Relaxed structures from a DFT study of these cases:
- Sn in place of one Rh atom 0.5 Å below the Si-terminated MnP-type RhSi(011) surface; axes b < a < c
- Sn in place of one Rh atom 0.8 Å below the Si-terminated MnP-type RhSi(011) surface; axes b < a < c
- Sn in place of one Rh atom 3.3 Å below the Si-terminated MnP-type RhSi(011) surface; axes b < a < c

They can include metastable forms, forms that only their symmetry keeps from distorting, and reference structures, such as a clean host or a free molecule. Many lattices were held, and may come from another functional. Learned potentials proposed many of the starting structures, and made any amorphous part.

A slab (31 Rh, 32 Si and 1 Sn atoms), relaxed in rev-vdW-DF2 with the first 20 atoms held:
64
Lattice="9.0261 0 0 -2.1576 8.7645 0 0 0 23.6" pbc="T T F"
Si 0.008 1.305 5.5
Si 6.682 4.062 5.5
Si 3.442 5.688 5.5
Si 1.09 8.444 5.5
Rh -0.078 3.615 6.226
Rh 4.418 3.594 6.226
Rh -1.174 7.976 6.226
Rh 3.356 7.998 6.226
Rh 2.271 1.739 6.491
Rh 6.801 1.761 6.491
Rh 1.209 6.143 6.491
Rh 5.705 6.121 6.491
Si 4.537 1.292 7.217
Si 2.185 4.05 7.217
Si -1.054 5.675 7.217
Si 5.619 8.432 7.217
Si 1.077 0.468 8.293
Si 7.751 3.225 8.293
Si 4.511 4.85 8.293
Si 2.159 7.607 8.293
Rh -0.095 7.122 9.041
Rh 4.452 7.151 9.041
Rh 5.501 2.735 9.063
Rh 1.018 2.762 9.069
Rh 3.352 0.878 9.284
Rh 7.895 0.922 9.291
Rh 2.305 5.297 9.282
Rh 6.781 5.265 9.27
Si 5.636 0.439 9.996
Si 3.267 3.189 10.007
Si 0.033 4.823 10
Si 6.704 7.571 10
Si -0.174 2.37 11.125
Si 5.617 3.997 11.111
Si 3.266 6.74 11.093
Si 0.019 8.376 11.105
Rh 0.986 6.275 11.801
Rh 5.534 6.289 11.839
Rh 2.084 1.918 11.853
Rh 6.571 1.915 11.86
Rh 4.456 0.021 12.029
Rh 8.962 0.061 12.044
Rh 7.877 4.43 12.06
Rh 3.366 4.451 12.064
Si 4.343 2.335 12.795
Si -1.226 6.734 12.798
Si 4.551 8.351 12.81
Si 1.128 4.008 12.857
Si 6.941 3.075 13.944
Si 4.409 5.74 13.907
Si 0.976 1.34 13.974
Si 1.261 7.419 13.955
Rh 3.382 1.054 14.514
Rh 7.748 0.89 14.626
Rh 6.698 5.326 14.673
Rh 2.261 5.228 14.761
Rh 3.447 7.864 14.838
Rh 0.06 3.489 14.892
Rh -1.027 7.85 14.852
Si 2.317 2.964 15.337
Si 5.534 1.411 15.383
Si -0.016 5.79 15.391
Si 5.716 7.394 15.354
Sn 4.873 3.982 16.214

A slab (31 Rh, 32 Si and 1 Sn atoms), relaxed in rev-vdW-DF2 with the first 20 atoms held:
64
Lattice="9.0261 0 0 -2.1576 8.7645 0 0 0 23.6" pbc="T T F"
Si 0.008 1.305 5.5
Si 6.682 4.062 5.5
Si 3.442 5.688 5.5
Si 1.09 8.444 5.5
Rh -0.078 3.615 6.226
Rh 4.418 3.594 6.226
Rh -1.174 7.976 6.226
Rh 3.356 7.998 6.226
Rh 2.271 1.739 6.491
Rh 6.801 1.761 6.491
Rh 1.209 6.143 6.491
Rh 5.705 6.121 6.491
Si 4.537 1.292 7.217
Si 2.185 4.05 7.217
Si -1.054 5.675 7.217
Si 5.619 8.432 7.217
Si 1.077 0.468 8.293
Si 7.751 3.225 8.293
Si 4.511 4.85 8.293
Si 2.159 7.607 8.293
Rh 4.452 7.15 9.048
Rh 5.503 2.733 9.06
Rh 1.02 2.765 9.067
Rh -0.088 7.121 9.061
Rh 3.348 0.88 9.29
Rh 7.895 0.921 9.291
Rh 2.309 5.3 9.285
Rh 6.781 5.268 9.274
Si 5.633 0.432 9.988
Si 3.27 3.19 10.014
Si 0.044 4.83 9.985
Si 6.696 7.571 10.018
Si -0.182 2.361 11.108
Si 5.595 4.011 11.097
Si 3.271 6.739 11.112
Si 0.005 8.385 11.111
Rh 6.565 1.915 11.837
Rh 0.982 6.279 11.827
Rh 2.069 1.928 11.867
Rh 5.53 6.294 11.876
Rh 4.439 0.036 12.018
Rh 7.854 4.442 12.02
Rh 8.957 0.07 12.061
Rh 3.384 4.434 12.07
Si 4.344 2.339 12.789
Si 1.089 3.984 12.806
Si -1.248 6.736 12.805
Si 4.538 8.342 12.815
Si 6.933 3.107 13.856
Si 1.203 7.525 13.945
Si 0.948 1.399 14.008
Si 4.409 5.651 14.006
Rh 3.345 1.115 14.506
Rh 2.137 5.295 14.544
Rh 7.712 0.933 14.61
Rh 6.692 5.328 14.679
Rh -1.08 7.892 14.838
Rh 3.414 7.893 14.814
Rh 0.021 3.522 14.97
Si 2.399 3.109 15.25
Si 5.453 1.441 15.408
Si -0.019 5.865 15.369
Si 5.664 7.398 15.356
Sn 6.833 3.371 16.676

A slab (31 Rh, 32 Si and 1 Sn atoms), relaxed in rev-vdW-DF2 with the first 20 atoms held:
64
Lattice="9.0261 0 0 -2.1576 8.7645 0 0 0 23.6" pbc="T T F"
Si 0.008 1.305 5.5
Si 6.682 4.062 5.5
Si 3.442 5.688 5.5
Si 1.09 8.444 5.5
Rh -0.078 3.615 6.226
Rh 4.418 3.594 6.226
Rh -1.174 7.976 6.226
Rh 3.356 7.998 6.226
Rh 2.271 1.739 6.491
Rh 6.801 1.761 6.491
Rh 1.209 6.143 6.491
Rh 5.705 6.121 6.491
Si 4.537 1.292 7.217
Si 2.185 4.05 7.217
Si -1.054 5.675 7.217
Si 5.619 8.432 7.217
Si 1.077 0.468 8.293
Si 7.751 3.225 8.293
Si 4.511 4.85 8.293
Si 2.159 7.607 8.293
Rh -0.092 7.118 9.045
Rh 5.505 2.733 9.064
Rh 1.016 2.765 9.065
Rh 4.449 7.152 9.051
Rh 3.349 0.879 9.274
Rh 7.897 0.921 9.291
Rh 2.308 5.293 9.286
Rh 6.779 5.263 9.271
Si 5.632 0.447 10.003
Si 3.267 3.183 9.999
Si 0.028 4.821 9.992
Si 6.706 7.574 10
Si -0.185 2.378 11.12
Si 5.613 3.991 11.112
Si 3.241 6.746 11.099
Si 0.007 8.388 11.097
Rh 2.082 1.931 11.826
Rh 0.972 6.292 11.79
Rh 5.515 6.308 11.801
Rh 6.58 1.91 11.866
Rh 4.444 0.04 12.04
Rh 7.862 4.437 12.049
Rh 8.968 0.066 12.053
Rh 3.352 4.473 12.067
Si 4.337 2.361 12.799
Si 1.114 4.041 12.805
Si -1.257 6.712 12.801
Si 4.542 8.355 12.784
Si 0.91 1.449 13.948
Si 4.352 5.783 13.908
Si 1.186 7.471 13.894
Si 6.833 3.145 13.984
Rh 7.679 0.923 14.576
Rh 3.275 1.032 14.55
Rh 6.702 5.422 14.626
Rh 4.439 3.589 14.84
Rh 3.354 7.832 14.84
Rh -1.067 7.93 14.792
Rh 0.089 3.673 14.859
Si 5.474 1.455 15.321
Si 5.668 7.435 15.324
Si 2.245 2.969 15.398
Si -0.231 5.887 15.611
Sn 2.486 5.643 16.306

A slab (31 Rh, 32 Si and 1 Sn atoms), relaxed in rev-vdW-DF2 with the first 20 atoms held:
64
Lattice="9.0261 0 0 -2.1576 8.7645 0 0 0 23.6" pbc="T T F"
Si 0.008 1.305 5.5
Si 6.682 4.062 5.5
Si 3.442 5.688 5.5
Si 1.09 8.444 5.5
Rh -0.078 3.615 6.226
Rh 4.418 3.594 6.226
Rh -1.174 7.976 6.226
Rh 3.356 7.998 6.226
Rh 2.271 1.739 6.491
Rh 6.801 1.761 6.491
Rh 1.209 6.143 6.491
Rh 5.705 6.121 6.491
Si 4.537 1.292 7.217
Si 2.185 4.05 7.217
Si -1.054 5.675 7.217
Si 5.619 8.432 7.217
Si 1.077 0.468 8.293
Si 7.751 3.225 8.293
Si 4.511 4.85 8.293
Si 2.159 7.607 8.293
Rh 1.013 2.767 9.039
Rh 5.497 2.759 9.028
Rh -0.092 7.107 8.996
Rh 4.434 7.167 9.012
Rh 3.362 0.869 9.311
Rh 7.939 0.91 9.308
Rh 2.298 5.292 9.294
Rh 6.78 5.258 9.295
Si 5.705 0.505 9.891
Si 3.261 3.165 10.082
Si 0.046 4.815 10.098
Si 6.68 7.532 10.069
Si 3.536 6.447 11.065
Si -0.026 8.193 11.056
Si 0.007 2.259 11.178
Si 5.798 3.833 11.156
Rh 2.302 1.748 12.022
Rh 6.705 1.7 12.033
Rh 5.712 6.132 12.048
Rh 1.222 6.242 12.019
Rh -0.955 4.294 12.202
Rh 3.488 4.336 12.154
Rh -2.058 8.715 12.154
Sn 2.303 8.747 12.229
Si 1.268 3.841 12.976
Si -1.025 6.624 12.988
Si 4.57 2.496 13.087
Si 4.892 8.142 13.077
Si 1.2 1.175 14.139
Si 7.064 2.909 14.166
Si 4.617 5.535 14.174
Si 1.404 7.213 14.364
Rh 3.579 0.839 14.69
Rh 7.978 0.703 14.814
Rh 2.374 5.086 14.815
Rh 6.97 5.214 14.78
Rh 0.257 3.272 15.039
Rh 3.667 7.675 15.038
Rh -0.816 7.712 15.077
Rh 4.807 3.341 15.211
Si 2.522 2.817 15.543
Si 5.79 1.223 15.558
Si 0.128 5.55 15.607
Si 5.942 7.196 15.57

A slab (31 Rh, 32 Si and 1 Sn atoms), relaxed in rev-vdW-DF2 with the first 20 atoms held:
64
Lattice="9.0261 0 0 -2.1576 8.7645 0 0 0 23.6" pbc="T T F"
Si 0.008 1.305 5.5
Si 6.682 4.062 5.5
Si 3.442 5.688 5.5
Si 1.09 8.444 5.5
Rh -0.078 3.615 6.226
Rh 4.418 3.594 6.226
Rh -1.174 7.976 6.226
Rh 3.356 7.998 6.226
Rh 2.271 1.739 6.491
Rh 6.801 1.761 6.491
Rh 1.209 6.143 6.491
Rh 5.705 6.121 6.491
Si 4.537 1.292 7.217
Si 2.185 4.05 7.217
Si -1.054 5.675 7.217
Si 5.619 8.432 7.217
Si 1.077 0.468 8.293
Si 7.751 3.225 8.293
Si 4.511 4.85 8.293
Si 2.159 7.607 8.293
Rh 1.006 2.77 9.015
Rh -0.082 7.106 9.011
Rh 5.503 2.751 9.057
Rh 4.418 7.175 9.064
Rh 2.301 5.285 9.241
Rh 3.353 0.889 9.293
Rh 7.918 0.903 9.302
Rh 6.786 5.264 9.299
Si 5.65 0.494 10.038
Si 0.05 4.795 10.036
Si 3.257 3.184 10.1
Si 6.708 7.564 10.077
Si 0.061 8.289 11.027
Si 0.007 2.262 11.15
Si 5.747 3.884 11.149
Si 3.47 6.434 11.066
Rh 1.164 6.125 11.825
Rh 6.676 1.692 11.939
Rh 2.332 1.765 12.028
Rh 5.691 6.201 11.989
Rh -1.02 4.294 12.122
Rh 3.513 4.337 12.226
Rh -2.005 8.742 12.181
Si 1.253 3.895 12.905
Si -1.001 6.636 12.877
Sn 2.107 8.356 12.859
Si 4.546 2.355 12.968
Si 4.845 8.25 12.967
Si 6.98 3.023 14.047
Si 1.16 1.336 14.125
Si 4.521 5.734 14.1
Rh 6.858 5.36 14.624
Rh 7.906 0.841 14.724
Rh 2.272 5.308 14.763
Rh 3.445 0.998 14.941
Rh 0.178 3.411 14.93
Rh 4.714 3.479 15.006
Rh -0.864 7.856 14.967
Rh 3.642 7.82 15.101
Si 0.012 5.683 15.309
Si 5.775 1.44 15.547
Si 5.928 7.346 15.534
Si 2.43 3.072 15.563
Si 1.416 7.53 15.751
